Relaxed structures from a DFT study of these cases:
- Al on Ga's site near the interface of amorphous Al2O3 on amorphous InGa3Zn2O8
- Al on Ga's site with added H near the interface of amorphous Al2O3 on amorphous InGa3Zn2O8

They can include metastable forms and reference structures, such as a clean host or a free molecule. Learned potentials proposed many of the starting structures, and made any amorphous part.

A periodic cell (Al52Ga30HIn10O158Zn20, charge -1), relaxed in r2SCAN:
271
Lattice="11 0 0 0 11 0 0 0 25.3497" pbc="T T T"
Ga 8.349 3.88 0.221
O 7.853 9.365 0.222
O 0.267 9.892 0.265
In 2.499 3.892 0.415
Zn 7.55 0.331 0.715
Zn 3.597 0.664 0.682
O 5.616 7.159 0.723
Ga 9.569 9.074 0.922
Ga 5.529 5.212 0.982
Ga 3.417 7.317 1.009
O 3.669 5.45 1.14
O 8.916 5.448 1.13
O 5.771 3.173 1.216
In 10.947 6.178 1.231
O 1.49 7.706 1.18
O 8.978 2.791 1.591
O 0.346 0.982 1.741
O 2.967 2.281 1.66
Zn 10.918 2.863 1.657
O 3.271 10.081 1.712
Zn 1.427 9.674 1.876
O 8.967 10.538 2.136
O 6.256 0.342 2.166
O 0.753 4.461 2.292
O 9.831 7.772 2.311
Ga 6.001 2.077 2.643
O 5.976 5.487 2.821
Zn 8.247 6.336 2.756
O 3.912 7.786 2.772
Ga 10.277 0.377 3.134
O 7.247 7.954 3.14
Zn 8.711 3.552 3.309
Ga 2.767 2.004 3.441
Ga 5.594 7.271 3.372
Ga 3.814 9.829 3.441
In 7.27 9.989 3.46
O 0.348 9.814 3.556
O 0.944 6.729 3.849
O 4.594 2.531 3.876
Ga 10.678 8.054 3.941
O 7.26 2.388 3.95
Zn 4.752 4.579 3.963
Ga 1.211 4.814 4.046
O 2.848 0.338 4.119
O 9.933 1.801 4.283
O 8.671 5.162 4.278
O 5.395 9.742 4.33
Zn 2.802 7.118 4.384
O 1.672 2.93 4.546
O 3.043 5.179 4.643
O 2.999 8.898 5.035
O 8.576 10.588 5.002
Zn 1.568 10.236 5.053
O 5.109 7.16 5.183
Ga 8.22 1.417 5.261
Ga 5.343 2.405 5.607
O 10.062 8.053 5.634
O 5.823 4.195 5.687
Zn 10.716 2.827 5.845
O 0.425 4.709 5.769
Ga 4.747 8.902 5.997
O 6.51 1.117 6.116
In 7.796 4.871 6.182
O 8.727 2.761 6.513
In 2.329 3.976 6.531
Zn 4.777 5.864 6.528
Zn 10.73 6.378 6.598
In 8.754 9.296 6.74
O 3.864 2.381 6.785
O 6.544 9.2 6.825
O 0.918 10.541 6.762
O 4.282 10.557 7.023
Zn 2.338 0.794 7.189
O 1.026 2.428 7.368
O 9.224 5.574 7.423
O 1.23 7.239 7.459
Ga 6.163 10.879 7.506
O 3.444 5.206 7.71
O 6.347 5.886 7.693
H 8.286 7.896 7.821
O 4.28 8.034 7.825
Ga 0.896 8.987 7.768
O 8.492 0.073 8.062
In 8.076 2.189 8.51
Ga 4.415 2.059 8.557
Zn 2.792 6.83 8.645
O 10.225 9.164 8.62
O 6.087 1.339 8.721
In 6.321 7.813 8.671
Ga 3.889 9.735 8.713
O 3.169 0.827 9.012
Ga 0.462 2.588 9.142
O 2.13 9.373 9.05
Ga 5.69 4.87 9.168
Zn 8.961 5.068 9.238
O 7.287 3.983 9.318
O 5.657 9.831 9.427
O 9.753 3.165 9.459
O 4.53 3.453 9.707
Ga 9.6 10.814 9.668
O 0.181 0.847 9.831
O 1.633 3.903 9.785
Ga 9.512 7.949 9.877
O 5.003 6.352 10.008
O 7.796 7.343 10.094
O 10.207 6.287 10.2
Zn 1.855 10.988 10.253
O 8.255 1 10.508
Zn 6.361 0.309 10.551
O 2.258 6.917 10.67
Ga 3.079 3.398 10.849
In 0.813 5.417 11.117
O 9.707 9.459 11.054
O 3.043 9.866 11.328
O 2.498 1.811 11.576
In 9.187 2.575 11.602
Zn 7.806 6.301 11.764
Ga 4.4 6.426 11.751
Ga 2.232 8.355 11.899
O 5.362 1.055 12.034
O 0.015 3.554 11.96
O 3.516 4.726 12.065
O 8.294 4.475 12.159
Zn 3.666 0.272 12.473
O 6.058 6.885 12.478
Ga 1.091 1.586 12.8
O 10.308 1.132 12.858
Ga 9.835 9.085 12.864
O 3.506 7.529 13.005
O 0.657 8.357 12.987
O 8.522 7.779 13.065
O 0.635 5.671 13.252
Ga 6.21 1.885 13.397
O 1.977 0.098 13.505
O 8.049 2.134 13.622
O 6.012 3.698 13.643
Ga 6.755 8.237 13.556
Al 0.073 4.079 13.666
Al 7.859 4.089 13.826
Zn 4.142 4.172 13.766
O 6.605 10.039 13.775
O 1.295 2.881 14.078
Al 0.743 7.077 14.252
O 9.736 10.032 14.445
Ga 9.473 0.958 14.588
O 9.583 4.055 14.607
O 7.523 5.595 14.806
Al 3.769 7.525 14.832
O 4.236 5.727 15.028
O 5.54 1.375 15.104
O 5.803 7.631 15.117
O 3.405 9.327 15.103
Al 2.044 10.499 15.132
O 2.119 6.803 15.265
O 10.388 7.297 15.329
Al 6.509 10.857 15.303
O 3.329 3.446 15.497
Al 5.908 5.805 15.628
Al 8.825 6.502 15.696
Al 1.488 2.529 15.842
O 8.097 0.391 15.909
O 10.58 1.917 15.912
Al 2.592 5.146 15.886
Al 10 9.006 15.949
O 2.34 0.977 16.041
O 0.728 9.678 16.041
O 0.901 4.298 16.142
O 8.32 8.215 16.099
Al 4.831 2.709 16.158
Al 9.897 3.594 16.396
O 5.868 4.133 16.474
O 5.794 9.826 16.518
Al 6.646 8.228 16.739
Al 4.124 9.391 16.737
O 8.174 2.893 16.945
O 9.061 5.208 16.93
O 4.116 7.679 17.018
O 6.737 6.383 17.19
Al 7.392 4.442 17.353
Al 8.063 1.233 17.473
O 2.732 5.332 17.63
O 4.405 1.959 17.657
O 2.975 10.223 17.659
O 1.643 2.543 17.811
Al 1.223 9.641 17.771
Al 2.778 1.046 17.92
O 10.278 9.128 18.1
O 10.398 3.477 18.221
Al 1.268 4.364 18.221
Al 2.966 7.004 18.161
O 1.498 7.977 18.236
O 6.636 0.636 18.33
O 9.454 0.828 18.49
O 6.945 8.558 18.465
O 0.983 0.212 18.598
Al 0.022 1.818 18.55
O 0.213 5.758 18.569
Al 7.344 6.85 18.932
Al 9.565 5.075 18.952
Al 10.847 7.453 18.95
O 7.604 4.793 19.081
O 9.088 6.884 19.1
Al 5.235 1.573 19.207
Al 9.552 10.256 19.343
Al 6.477 10.083 19.38
O 3.503 0.954 19.671
O 4.828 9.366 19.661
O 3.554 6.832 19.796
O 1.953 4.268 20.03
O 6.059 2.926 20.125
O 6.055 6.457 20.093
O 8.057 10.087 20.231
O 0.553 1.894 20.27
Al 1.075 0.152 20.485
Al 6.237 4.714 20.516
O 5.816 0.478 20.623
O 2.203 9.751 20.591
O 9.874 4.711 20.675
O 0.286 7.505 20.673
Al 5 7.844 20.654
Al 3.878 10.488 20.677
Al 3.02 5.494 20.792
O 10.531 10.318 20.777
Al 1.398 3.058 21.215
O 4.45 4.603 21.369
Al 6.656 1.835 21.48
Al 0.139 5.832 21.53
Al 1.83 8.152 21.53
O 6.343 8.587 21.633
O 1.898 6.25 21.923
O 3.684 8.217 21.9
Al 7.7 9.576 21.895
O 8.336 2.345 21.968
O 7.269 4.882 22.03
Al 8.956 4.219 22.139
O 2.766 2.453 22.236
O 1.1 0.388 22.284
O 0.507 3.991 22.386
O 4.01 10.942 22.484
Al 10.716 10.169 22.594
Al 4.207 3.401 22.653
O 9.186 9.053 22.722
O 5.703 2.473 22.84
O 9.869 6.034 22.764
O 7.193 0.096 22.862
Al 2.571 0.832 23.043
O 0.905 8.818 23.035
O 5.071 6.378 23.42
Al 8.523 1.359 23.46
Al 6.643 5.754 23.452
Al 9.314 7.466 23.546
Al 4.285 7.9 23.496
Al 5.462 10.796 23.534
O 10.024 0.476 23.872
O 9.317 3.764 23.933
O 7.648 7.1 24.044
Al 0.083 3.972 24.057
O 5.449 9.136 24.163
O 4.087 3.482 24.415
O 2.954 8.001 24.645
O 2.156 0.554 24.698
Al 5.748 2.605 24.769
O 6.673 4.555 24.825
Al 1.123 8.373 24.776
O 5.166 0.87 24.898
O 7.577 1.92 24.862
O 0.957 5.172 24.986
O 10.329 7.697 24.984
O 0.557 2.595 25.062
Al 6.646 8.182 25.076
Al 0.443 0.747 25.219

A periodic cell (Al52Ga30HIn10O158Zn20, charge -1), relaxed in r2SCAN:
271
Lattice="11 0 0 0 11 0 0 0 25.3497" pbc="T T T"
Ga 8.361 3.881 0.198
O 7.854 9.358 0.208
O 0.285 9.873 0.257
In 2.508 3.88 0.427
Zn 7.552 0.319 0.704
Zn 3.601 0.657 0.686
O 5.589 7.173 0.697
Ga 9.575 9.066 0.905
Ga 5.54 5.227 0.959
Ga 3.446 7.318 1.009
O 8.93 5.438 1.134
O 5.774 3.18 1.198
O 3.679 5.442 1.155
O 1.509 7.696 1.191
In 10.965 6.17 1.25
O 8.99 2.785 1.559
O 0.371 0.951 1.709
O 2.98 2.271 1.685
Zn 10.932 2.829 1.662
O 3.292 10.071 1.722
Zn 1.44 9.661 1.883
O 8.969 10.525 2.106
O 6.264 0.339 2.18
O 0.759 4.434 2.304
O 9.835 7.778 2.312
Ga 6.018 2.086 2.615
Zn 8.259 6.373 2.736
O 6.002 5.511 2.793
O 3.926 7.786 2.794
Ga 10.299 0.335 3.094
O 7.236 7.969 3.12
Zn 8.724 3.642 3.222
Ga 5.603 7.269 3.417
Ga 2.812 1.988 3.47
Ga 3.827 9.822 3.454
In 7.266 9.986 3.461
O 0.368 9.8 3.576
O 0.91 6.716 3.843
O 4.635 2.525 3.867
O 7.283 2.458 3.904
Zn 4.736 4.578 3.87
Ga 1.225 4.809 4.049
Ga 10.662 8.056 3.959
O 2.84 0.31 4.123
O 10.015 1.815 4.168
O 8.743 5.207 4.247
Zn 2.764 7.103 4.332
O 5.399 9.696 4.393
O 1.705 2.906 4.579
O 3.054 5.178 4.576
O 8.639 10.653 4.909
O 2.92 8.883 5.036
Ga 8.327 1.497 5.138
Zn 1.57 10.317 5.13
O 5.122 7.164 5.231
O 5.902 4.301 5.544
Ga 5.495 2.486 5.569
O 9.996 8.003 5.643
Zn 10.781 2.833 5.756
O 0.482 4.704 5.782
Ga 4.573 8.817 6.002
O 6.654 1.154 6.072
In 7.856 4.855 6.14
O 8.874 2.82 6.365
In 2.398 3.872 6.506
Zn 4.85 5.78 6.527
Zn 10.736 6.328 6.598
O 4.052 2.473 6.722
In 9.104 9.593 6.707
O 0.513 10.317 6.684
O 4.495 10.458 6.968
O 7.062 9.188 7.208
Ga 6.271 10.834 7.342
O 0.953 2.449 7.418
O 9.151 5.697 7.439
O 1.265 7.106 7.516
O 3.461 5.16 7.658
Zn 1.526 0.592 7.765
O 6.33 5.925 7.791
O 4.2 8.075 7.798
Ga 0.801 8.792 7.817
H 6.841 3.501 7.884
O 8.858 0.303 8.056
Ga 4.478 2 8.44
In 8.024 2.24 8.37
O 10.072 8.954 8.545
O 6.1 1.13 8.707
Zn 2.871 6.713 8.701
Ga 3.851 9.837 8.679
In 6.162 7.856 8.793
O 3.169 0.831 8.912
O 2.007 9.656 8.857
Ga 0.349 2.776 9.177
Ga 5.675 4.906 9.249
Zn 8.821 5.194 9.227
O 9.603 3.249 9.45
O 4.566 3.388 9.649
O 0.243 0.934 9.72
O 5.433 9.707 9.667
O 1.62 3.995 9.767
Ga 9.6 10.958 9.763
O 4.739 6.395 9.964
Ga 9.466 7.996 10.025
O 7.726 7.546 10.084
O 7.219 4.62 10.15
O 10.107 6.313 10.272
Zn 1.916 0.146 10.377
O 8.204 1.034 10.538
Zn 6.294 0.239 10.554
O 2.082 7.008 10.633
Ga 3.097 3.418 10.78
O 9.853 9.561 11.049
In 0.746 5.458 11.129
O 2.96 9.873 11.325
O 2.49 1.838 11.537
In 9.109 2.628 11.621
Zn 7.636 6.049 11.559
Ga 4.398 6.436 11.773
O 0.054 3.496 11.909
Ga 2.178 8.36 11.915
O 3.522 4.722 12.035
O 5.337 1.052 12.05
O 8.561 4.52 12.376
O 6.073 6.84 12.442
Zn 3.675 0.232 12.515
Ga 1.075 1.66 12.79
O 10.293 1.156 12.854
Ga 9.848 9.132 12.888
O 3.492 7.537 12.986
O 8.551 7.836 12.982
O 0.649 8.376 13.043
O 0.561 5.672 13.251
Ga 6.204 1.898 13.391
O 1.968 0.159 13.5
Ga 6.806 8.211 13.503
O 6.046 3.721 13.612
Al 10.982 4.077 13.616
O 8.038 2.124 13.668
Zn 4.163 4.179 13.744
O 6.602 10.018 13.755
Al 7.892 4.079 13.922
O 1.243 2.928 14.096
Al 0.712 7.062 14.271
O 9.752 10.059 14.477
Ga 9.474 0.971 14.606
O 9.598 4.011 14.701
Al 3.766 7.524 14.821
O 7.543 5.598 14.851
O 4.245 5.728 15.011
O 5.535 1.377 15.094
O 5.818 7.629 15.084
O 3.389 9.338 15.072
Al 2.026 10.516 15.117
O 2.118 6.78 15.241
Al 6.513 10.853 15.275
O 10.386 7.294 15.376
O 3.337 3.445 15.472
Al 5.912 5.814 15.627
Al 1.473 2.531 15.85
Al 8.826 6.506 15.755
O 8.088 0.39 15.915
Al 2.6 5.135 15.884
O 2.342 0.984 16.037
O 10.591 1.894 15.958
Al 10.002 9.015 15.976
O 0.737 9.679 16.045
O 8.319 8.226 16.108
Al 4.828 2.707 16.153
O 0.924 4.293 16.212
Al 9.906 3.575 16.448
O 5.87 4.131 16.465
O 5.788 9.832 16.495
Al 6.639 8.238 16.724
Al 4.118 9.406 16.703
O 8.17 2.886 16.971
O 9.062 5.202 16.975
O 4.109 7.691 16.981
O 6.731 6.391 17.194
Al 7.385 4.436 17.366
Al 8.059 1.221 17.48
O 2.761 5.337 17.628
O 4.409 1.963 17.656
O 2.985 10.226 17.655
O 1.65 2.529 17.829
Al 1.236 9.64 17.77
Al 2.784 1.047 17.92
O 10.28 9.123 18.093
Al 1.281 4.365 18.209
Al 2.98 7.01 18.151
O 1.507 7.976 18.234
O 6.63 0.628 18.333
O 10.399 3.466 18.25
O 9.452 0.819 18.499
O 6.938 8.565 18.455
O 0.984 0.2 18.607
Al 0.027 1.807 18.557
O 0.221 5.754 18.578
Al 7.343 6.861 18.931
Al 10.854 7.45 18.949
Al 9.568 5.076 18.956
O 7.595 4.797 19.091
O 9.089 6.889 19.102
Al 5.238 1.571 19.207
Al 9.554 10.247 19.345
Al 6.478 10.082 19.381
O 3.511 0.95 19.67
O 4.833 9.364 19.67
O 3.563 6.837 19.788
O 1.965 4.264 20.023
O 6.06 2.926 20.123
O 6.059 6.463 20.097
O 8.058 10.072 20.232
O 0.556 1.885 20.28
Al 1.074 0.144 20.491
Al 6.242 4.716 20.51
O 5.824 0.478 20.627
O 2.207 9.748 20.593
O 9.877 4.712 20.677
O 0.289 7.505 20.672
Al 5.004 7.843 20.659
Al 3.88 10.485 20.677
Al 3.027 5.494 20.781
O 10.532 10.309 20.781
Al 1.406 3.059 21.208
O 4.455 4.604 21.366
Al 6.659 1.839 21.475
Al 0.145 5.83 21.527
Al 1.833 8.147 21.529
O 6.346 8.579 21.646
O 1.905 6.249 21.914
O 3.685 8.215 21.901
Al 7.705 9.568 21.898
O 8.339 2.341 21.968
O 7.275 4.878 22.026
Al 8.962 4.214 22.136
O 2.771 2.448 22.232
O 1.104 0.374 22.293
O 0.523 3.994 22.384
O 4.016 10.942 22.481
Al 4.207 3.402 22.649
Al 10.72 10.155 22.597
O 9.19 9.044 22.727
O 5.704 2.47 22.838
O 9.877 6.03 22.766
O 7.2 0.087 22.866
Al 2.577 0.829 23.039
O 0.908 8.803 23.036
Al 6.648 5.757 23.438
O 5.074 6.375 23.414
Al 8.527 1.349 23.456
Al 9.321 7.459 23.549
Al 4.287 7.897 23.494
Al 5.467 10.796 23.528
O 10.029 0.466 23.874
O 9.333 3.758 23.924
O 7.651 7.096 24.044
Al 0.1 3.969 24.056
O 5.444 9.139 24.157
O 4.089 3.481 24.413
O 2.958 7.992 24.646
O 2.175 0.547 24.696
Al 5.75 2.6 24.759
O 6.684 4.565 24.816
Al 1.132 8.359 24.778
O 5.174 0.864 24.902
O 7.578 1.916 24.854
O 0.966 5.165 25
O 10.335 7.682 24.99
O 0.579 2.588 25.055
Al 6.642 8.185 25.061
Al 0.458 0.734 25.203

A periodic cell (Al52Ga30HIn10O158Zn20, charge -1), relaxed in r2SCAN:
271
Lattice="11 0 0 0 11 0 0 0 25.3497" pbc="T T T"
Ga 8.347 3.911 0.215
O 7.835 9.39 0.226
O 0.261 9.912 0.275
In 2.492 3.905 0.424
Zn 7.5 0.343 0.731
Zn 3.589 0.674 0.692
O 5.577 7.19 0.698
Ga 9.555 9.112 0.923
Ga 5.519 5.238 0.965
Ga 3.431 7.345 1.004
O 3.659 5.468 1.149
O 8.916 5.479 1.134
O 5.751 3.189 1.214
In 10.952 6.208 1.248
O 1.495 7.735 1.195
O 8.985 2.83 1.579
O 0.331 0.993 1.747
O 2.957 2.288 1.672
Zn 10.919 2.875 1.656
O 3.278 10.082 1.721
Zn 1.42 9.713 1.892
O 8.94 10.573 2.143
O 6.211 0.348 2.206
O 0.748 4.472 2.288
O 9.816 7.816 2.312
Ga 5.98 2.104 2.651
Zn 8.242 6.393 2.738
O 5.978 5.52 2.794
O 3.915 7.799 2.786
Ga 10.245 0.418 3.147
O 7.225 7.994 3.116
Zn 8.702 3.663 3.26
Ga 5.594 7.281 3.401
Ga 3.839 9.835 3.448
Ga 2.78 2.009 3.458
In 7.251 10.014 3.488
O 0.327 9.851 3.574
O 0.867 6.723 3.836
O 4.591 2.537 3.89
O 7.289 2.464 3.877
Zn 4.713 4.585 3.883
Ga 10.648 8.089 3.948
Ga 1.179 4.8 4.049
O 2.859 0.328 4.113
O 9.948 1.867 4.291
O 8.687 5.244 4.275
Zn 2.728 7.107 4.296
O 5.393 9.68 4.41
O 1.663 2.932 4.544
O 3.013 5.195 4.598
O 2.926 8.87 5.016
O 8.589 10.698 4.967
Zn 1.56 10.29 5.06
Ga 8.21 1.542 5.205
O 5.131 7.142 5.213
O 5.821 4.258 5.544
Ga 5.305 2.48 5.673
O 10.062 8.109 5.657
O 0.417 4.717 5.784
Zn 10.652 2.874 5.9
O 6.51 1.133 6.032
Ga 4.567 8.772 6.002
In 7.796 4.961 6.177
O 8.665 2.868 6.505
In 2.324 3.929 6.501
Zn 4.814 5.782 6.516
Zn 10.764 6.403 6.619
O 3.734 2.236 6.701
In 9.082 9.604 6.742
O 0.898 10.499 6.784
O 4.477 10.386 7.002
O 7.074 9.164 7.235
Zn 2.217 0.852 7.295
Ga 6.259 10.805 7.328
O 0.966 2.449 7.398
O 9.195 5.748 7.44
O 1.339 7.195 7.422
H 5.676 3.295 7.731
O 3.481 5.105 7.698
O 6.391 5.871 7.677
O 4.291 7.986 7.804
Ga 0.966 8.922 7.788
O 8.942 0.303 8.063
Ga 4.611 2.085 8.456
In 8.054 2.227 8.534
O 10.199 8.963 8.484
Zn 2.868 6.734 8.641
O 6.196 1.066 8.715
In 6.233 7.729 8.81
Ga 3.948 9.758 8.76
O 3.335 0.775 8.934
Ga 5.698 4.672 9.055
O 2.164 9.402 9.053
Ga 0.467 2.623 9.194
Zn 8.984 5.125 9.241
O 9.768 3.189 9.473
O 7.37 3.995 9.466
O 5.546 9.599 9.706
O 1.693 3.889 9.803
Ga 9.662 10.937 9.777
O 0.277 0.883 9.903
O 4.611 3.274 9.863
O 5.015 6.19 9.946
Ga 9.623 7.916 9.903
O 7.916 7.267 9.952
O 10.337 6.273 10.219
Zn 1.98 0.055 10.265
Zn 6.328 0.195 10.58
O 8.25 0.992 10.564
O 2.385 6.91 10.685
Ga 3.12 3.317 10.873
O 9.822 9.467 10.997
In 0.921 5.387 11.159
O 3.048 9.871 11.37
O 2.485 1.753 11.586
In 9.153 2.635 11.596
Zn 7.767 6.305 11.706
Ga 4.333 6.409 11.67
Ga 2.252 8.366 11.925
O 0.024 3.541 11.964
O 5.354 1.029 12.057
O 3.44 4.712 12.071
O 8.315 4.526 12.189
O 6.02 6.948 12.354
Zn 3.671 0.248 12.546
O 10.272 1.136 12.846
Ga 1.06 1.567 12.796
Ga 9.846 9.092 12.838
O 3.497 7.501 13.021
O 8.486 7.831 12.959
O 0.65 8.332 12.971
O 0.665 5.649 13.271
Ga 6.196 1.909 13.384
O 1.942 0.084 13.525
Ga 6.715 8.25 13.498
O 8.033 2.166 13.628
O 5.998 3.724 13.631
Al 0.069 4.065 13.671
Al 7.855 4.107 13.835
Zn 4.128 4.196 13.759
O 6.586 10.044 13.764
O 1.282 2.858 14.081
Al 0.743 7.066 14.253
O 9.73 10.033 14.419
Ga 9.456 0.969 14.577
O 9.58 4.061 14.616
O 7.517 5.615 14.799
Al 3.761 7.523 14.834
O 4.225 5.728 15.042
O 5.532 1.39 15.099
O 5.797 7.631 15.086
O 3.387 9.328 15.107
Al 2.024 10.498 15.151
O 2.107 6.81 15.287
O 10.366 7.297 15.298
Al 6.494 10.867 15.288
O 3.317 3.449 15.498
Al 5.902 5.81 15.626
Al 8.812 6.503 15.711
Al 1.482 2.527 15.844
O 8.088 0.389 15.897
O 10.567 1.914 15.915
Al 2.582 5.147 15.892
Al 9.986 9.008 15.915
O 2.332 0.977 16.052
O 0.893 4.296 16.146
O 8.316 8.223 16.097
O 0.702 9.678 16.053
Al 4.82 2.715 16.157
Al 9.891 3.593 16.399
O 5.864 4.137 16.47
O 5.78 9.833 16.503
Al 6.635 8.238 16.722
Al 4.112 9.396 16.738
O 8.167 2.89 16.947
O 9.051 5.207 16.935
O 4.122 7.684 17.019
O 6.734 6.394 17.18
Al 7.384 4.436 17.356
Al 8.058 1.228 17.466
O 2.725 5.334 17.636
O 4.397 1.964 17.658
O 2.959 10.221 17.663
O 1.633 2.546 17.817
Al 1.202 9.639 17.786
Al 2.768 1.047 17.926
O 10.281 9.128 18.133
O 10.387 3.48 18.227
Al 1.259 4.368 18.226
Al 2.965 7.008 18.16
O 1.495 7.975 18.241
O 6.628 0.638 18.326
O 9.445 0.828 18.492
O 6.933 8.568 18.452
O 0.974 0.218 18.608
Al 0.012 1.822 18.555
O 0.202 5.761 18.574
Al 7.333 6.862 18.924
Al 9.554 5.079 18.957
Al 10.838 7.458 18.957
O 7.592 4.795 19.081
O 9.076 6.887 19.099
Al 5.229 1.578 19.207
Al 6.469 10.089 19.376
Al 9.543 10.26 19.354
O 3.498 0.957 19.674
O 4.821 9.373 19.665
O 3.551 6.838 19.797
O 1.945 4.276 20.035
O 6.05 2.932 20.128
O 6.049 6.466 20.088
O 8.045 10.085 20.234
O 0.542 1.905 20.277
Al 1.061 0.163 20.494
Al 6.229 4.723 20.514
O 5.813 0.485 20.624
O 2.188 9.761 20.597
O 9.863 4.721 20.682
O 0.273 7.513 20.68
Al 4.993 7.849 20.654
Al 3.865 10.49 20.68
Al 3.012 5.503 20.794
O 10.516 10.336 20.792
Al 1.388 3.069 21.22
O 4.443 4.611 21.37
Al 6.647 1.843 21.482
Al 0.13 5.842 21.537
Al 1.816 8.162 21.536
O 6.335 8.585 21.64
O 1.892 6.263 21.925
O 3.673 8.234 21.898
Al 7.689 9.581 21.899
O 8.325 2.355 21.978
O 7.26 4.893 22.031
Al 8.944 4.225 22.142
O 2.756 2.465 22.241
O 1.09 0.401 22.294
O 0.503 4.008 22.391
O 4 10.957 22.486
Al 10.704 10.183 22.604
Al 4.198 3.412 22.655
O 9.174 9.066 22.732
O 5.692 2.476 22.845
O 9.863 6.049 22.774
O 7.183 0.106 22.865
Al 2.561 0.845 23.049
O 0.894 8.831 23.043
Al 6.635 5.776 23.446
O 5.06 6.391 23.411
Al 8.509 1.367 23.471
Al 4.276 7.915 23.493
Al 5.452 10.815 23.532
Al 9.31 7.481 23.556
O 10.014 0.489 23.882
O 9.312 3.779 23.934
Al 0.078 3.993 24.063
O 7.639 7.118 24.051
O 5.437 9.156 24.156
O 4.079 3.497 24.418
O 2.944 8.017 24.642
O 2.151 0.564 24.706
Al 5.737 2.615 24.774
O 6.668 4.581 24.826
Al 1.117 8.394 24.787
O 5.163 0.876 24.91
O 7.562 1.931 24.872
O 0.949 5.191 24.998
O 10.322 7.719 24.996
O 0.559 2.611 25.061
Al 6.633 8.207 25.071
Al 0.435 0.764 25.222
